Relaxed structures from a DFT study of O at the asymmetric 82° grain boundary (-1 3 -2)/(-1 0 1) in C54 TiSi2

They can include metastable forms and reference structures, such as a clean host or a free molecule. Learned potentials proposed many of the starting structures, and made any amorphous part.

The guest in the perfect crystal (OSi96Ti48), relaxed in r2SCAN:
145
Lattice="12.6842 0 0 5.9324 12.5747 0 -0.2075 6.6507 12.6045" pbc="T T T"
Si 8.39 1.789 0.067
Si 6.134 6.008 0.088
Si 16.566 10.188 0.071
Si 12.484 3.973 0.461
Si 10.286 8.195 0.51
Si 7.982 12.347 0.453
Ti 6.142 3.262 0.599
Ti 3.886 7.453 0.597
Ti 14.317 11.644 0.595
Ti 12.479 1.241 0.983
Ti 10.237 5.45 1.007
Ti 7.989 9.611 1.001
Si 3.891 4.728 1.135
Si 14.32 8.916 1.136
Si 12.067 13.11 1.129
Si 10.228 2.71 1.522
Si 5.731 11.084 1.512
Si 3.89 2.104 1.642
Si 14.33 6.296 1.648
Si 7.979 6.888 1.604
Si 12.074 10.486 1.647
Si 7.976 4.27 2.043
Si 5.726 8.466 2.047
Si 16.153 12.658 2.025
Ti 1.64 3.569 2.171
Ti 12.089 7.756 2.198
Ti 9.821 11.951 2.166
Ti 7.974 1.55 2.564
Ti 5.729 5.739 2.573
Ti 16.163 9.933 2.565
Si 12.076 5.031 2.712
Si 9.825 9.232 2.725
Si 7.573 13.42 2.685
Si 5.723 3.014 3.1
Si 3.48 7.203 3.103
Si 13.91 11.401 3.093
Si 12.07 2.408 3.206
Si 9.837 6.604 3.244
Si 7.567 10.797 3.203
Si 3.478 4.582 3.614
Si 13.921 8.776 3.616
Si 11.658 12.965 3.606
Ti 9.817 3.876 3.748
Ti 5.307 12.253 3.722
Ti 7.566 8.077 3.773
Ti 13.912 6.049 4.149
Ti 11.669 10.241 4.146
Ti 9.405 14.426 4.143
Si 7.566 5.344 4.294
Si 5.308 9.53 4.281
Si 15.74 13.717 4.266
Si 1.225 3.323 4.671
Si 11.668 7.522 4.692
Si 9.416 11.689 4.657
Si 7.561 2.713 4.789
Si 5.319 6.909 4.801
Si 15.737 11.091 4.785
Si 7.148 13.245 5.138
Si 11.656 4.891 5.185
Si 9.426 9.071 5.187
Ti 5.313 4.177 5.33
Ti 3.069 8.37 5.327
Ti 13.495 12.563 5.317
Ti 9.41 6.352 5.73
Ti 7.162 10.528 5.692
Ti 17.57 14.742 5.691
Si 3.066 5.644 5.86
Si 13.506 9.841 5.86
Si 11.245 14.029 5.854
Si 9.389 3.629 6.243
Si 4.887 12.018 6.202
Si 7.161 7.81 6.259
Si 13.509 7.219 6.373
Si 11.255 11.411 6.364
Si 9.002 15.606 6.37
Si 15.322 13.59 6.745
Si 7.156 5.19 6.767
Si 4.909 9.383 6.763
Ti 8.989 12.865 6.844
Ti 0.813 4.5 6.891
Ti 11.253 8.689 6.913
Ti 4.909 6.654 7.301
Ti 15.349 10.857 7.293
Si 6.735 14.336 7.323
Ti 13.079 15.044 7.293
Si 11.255 5.961 7.435
Si 9.005 10.131 7.418
Si 2.664 8.131 7.829
Si 13.099 12.316 7.824
Si 10.835 16.499 7.832
Si 6.695 11.681 7.862
Si 17.165 15.918 7.922
Si 9.002 7.521 7.952
Si 2.651 5.497 8.342
Si 13.108 9.7 8.338
Si 10.823 13.858 8.343
Ti 4.469 13.169 8.425
Ti 9.004 4.793 8.477
Ti 6.751 8.978 8.475
Ti 13.095 6.976 8.869
Ti 10.871 11.135 8.871
Ti 8.556 15.308 8.881
Si 6.747 6.26 9.013
Si 4.503 10.449 9.015
Si 14.922 14.639 9.004
Si 8.658 12.325 9.231
Si 10.851 8.424 9.41
Si 6.344 16.861 9.409
Si 4.507 7.838 9.519
Si 14.938 12.024 9.52
Si 12.68 16.212 9.519
Si 6.14 14.435 9.72
Si 10.837 5.825 9.915
Si 8.601 9.968 9.94
O 7.581 13.484 9.989
Ti 12.683 13.485 10.049
Ti 10.429 17.681 10.049
Ti 2.26 9.303 10.053
Ti 8.59 7.271 10.447
Ti 6.372 11.51 10.42
Ti 16.75 15.686 10.448
Si 2.253 6.583 10.581
Si 12.698 10.757 10.595
Si 10.454 14.941 10.598
Si 6.35 8.753 10.976
Si 4.109 12.959 10.961
Si 14.514 17.126 10.978
Si 12.691 8.145 11.093
Si 10.442 12.338 11.094
Si 8.178 16.556 11.104
Si 6.337 6.12 11.489
Si 4.099 10.327 11.49
Si 14.521 14.51 11.491
Ti 10.443 9.596 11.634
Ti 5.927 18.004 11.628
Ti 8.24 13.826 11.779
Ti 4.094 7.596 12.018
Ti 14.535 11.782 12.023
Ti 12.278 15.974 12.02
Si 10.428 6.878 12.158
Si 8.198 11.048 12.178
Si 5.919 15.262 12.163
Si 10.029 17.441 12.547
Si 1.845 9.056 12.55
Si 12.289 13.247 12.563

The guest in the perfect crystal (OSi96Ti48), relaxed in r2SCAN:
145
Lattice="12.6842 0 0 5.9324 12.5747 0 -0.2075 6.6507 12.6045" pbc="T T T"
Si 8.422 1.782 0.067
Si 6.133 6.012 0.09
Si 16.579 10.17 0.051
Si 12.503 3.97 0.461
Si 10.235 8.151 0.455
Si 7.985 12.341 0.458
Ti 6.165 3.257 0.601
Ti 3.89 7.447 0.588
Ti 14.331 11.63 0.592
Ti 12.489 1.239 0.984
Ti 10.256 5.432 1.005
Ti 7.983 9.617 0.985
Si 3.897 4.724 1.14
Si 14.323 8.907 1.118
Si 12.08 13.101 1.133
Si 10.246 2.703 1.532
Si 7.995 6.888 1.527
Si 5.73 11.087 1.516
Si 3.9 2.095 1.64
Si 14.329 6.285 1.637
Si 12.073 10.474 1.633
Si 7.995 4.272 2.049
Si 5.734 8.457 2.021
Si 16.171 12.652 2.025
Ti 1.653 3.559 2.17
Ti 12.073 7.749 2.166
Ti 9.825 11.947 2.166
Ti 16.156 9.927 2.545
Ti 7.986 1.544 2.564
Ti 5.737 5.735 2.57
Si 12.09 5.026 2.71
Si 9.826 9.22 2.699
Si 7.575 13.409 2.697
Si 5.736 3.011 3.1
Si 3.488 7.202 3.082
Si 13.907 11.397 3.085
Si 12.084 2.407 3.214
Si 9.831 6.599 3.218
Si 7.574 10.788 3.204
Si 3.486 4.58 3.61
Si 13.906 8.775 3.59
Si 11.661 12.961 3.604
Ti 9.832 3.871 3.75
Ti 7.574 8.064 3.74
Ti 5.319 12.251 3.746
Ti 13.922 6.053 4.142
Ti 11.661 10.243 4.135
Ti 9.408 14.428 4.141
Si 5.31 9.532 4.243
Si 7.579 5.342 4.279
Si 15.755 13.712 4.27
Si 1.236 3.326 4.674
Si 11.668 7.517 4.671
Si 9.409 11.699 4.667
Si 7.571 2.708 4.785
Si 5.325 6.904 4.79
Si 15.741 11.081 4.775
Si 11.668 4.894 5.18
Si 9.414 9.08 5.179
Si 7.156 13.283 5.166
Ti 5.327 4.18 5.321
Ti 3.047 8.355 5.292
Ti 13.496 12.56 5.31
Ti 9.422 6.349 5.709
Ti 7.154 10.557 5.682
Ti 17.587 14.748 5.71
Si 13.5 9.83 5.844
Si 11.25 14.027 5.847
Si 3.084 5.65 5.853
Si 9.407 3.634 6.244
Si 7.186 7.804 6.226
Si 4.86 11.981 6.253
Si 13.503 7.218 6.366
Si 11.246 11.4 6.362
Si 9.011 15.606 6.365
Si 7.173 5.184 6.749
Si 4.889 9.348 6.651
Si 15.319 13.597 6.733
Ti 0.829 4.515 6.889
Ti 11.251 8.685 6.9
Ti 8.984 12.856 6.905
Ti 4.928 6.674 7.3
Ti 15.345 10.856 7.282
Ti 13.082 15.042 7.281
Si 11.265 5.965 7.423
Si 8.984 10.133 7.438
Si 6.749 14.464 7.414
Si 2.667 8.123 7.814
Si 6.698 12 7.822
Si 13.072 12.321 7.804
Si 10.848 16.511 7.824
Si 9.051 7.498 7.94
Si 17.181 15.952 7.929
Si 2.669 5.512 8.336
Si 13.102 9.69 8.33
Si 10.84 13.881 8.326
Ti 4.462 13.298 8.449
Ti 9.003 4.802 8.469
Ti 6.807 8.848 8.488
O 6.03 10.639 8.767
Ti 13.105 6.969 8.866
Ti 10.855 11.152 8.864
Ti 8.601 15.351 8.871
Si 6.759 6.189 9.019
Si 14.915 14.67 8.997
Si 4.298 10.703 9.102
Si 10.866 8.428 9.403
Si 8.612 12.583 9.416
Si 6.35 16.832 9.391
Si 4.503 7.827 9.526
Si 14.862 12.092 9.504
Si 12.681 16.2 9.515
Si 10.856 5.807 9.902
Si 8.654 9.977 9.949
Si 6.357 14.199 9.9
Ti 2.271 9.301 10.041
Ti 12.675 13.486 10.043
Ti 10.438 17.676 10.051
Ti 8.605 7.251 10.437
Ti 16.781 15.651 10.431
Ti 6.408 11.496 10.529
Si 2.254 6.567 10.585
Si 12.695 10.757 10.582
Si 10.434 14.94 10.582
Si 6.367 8.657 11.026
Si 4.085 12.938 10.955
Si 14.526 17.112 10.969
Si 12.698 8.125 11.093
Si 10.45 12.318 11.1
Si 8.186 16.516 11.091
Si 6.345 6.098 11.494
Si 4.116 10.27 11.515
Si 14.523 14.502 11.482
Ti 10.461 9.593 11.639
Ti 8.186 13.784 11.628
Ti 5.939 17.985 11.623
Ti 4.096 7.561 12.029
Ti 14.547 11.772 12.012
Ti 12.276 15.953 12.017
Si 5.935 15.264 12.148
Si 10.441 6.866 12.156
Si 8.226 11.049 12.199
Si 1.847 9.036 12.546
Si 12.291 13.235 12.548
Si 10.026 17.416 12.551
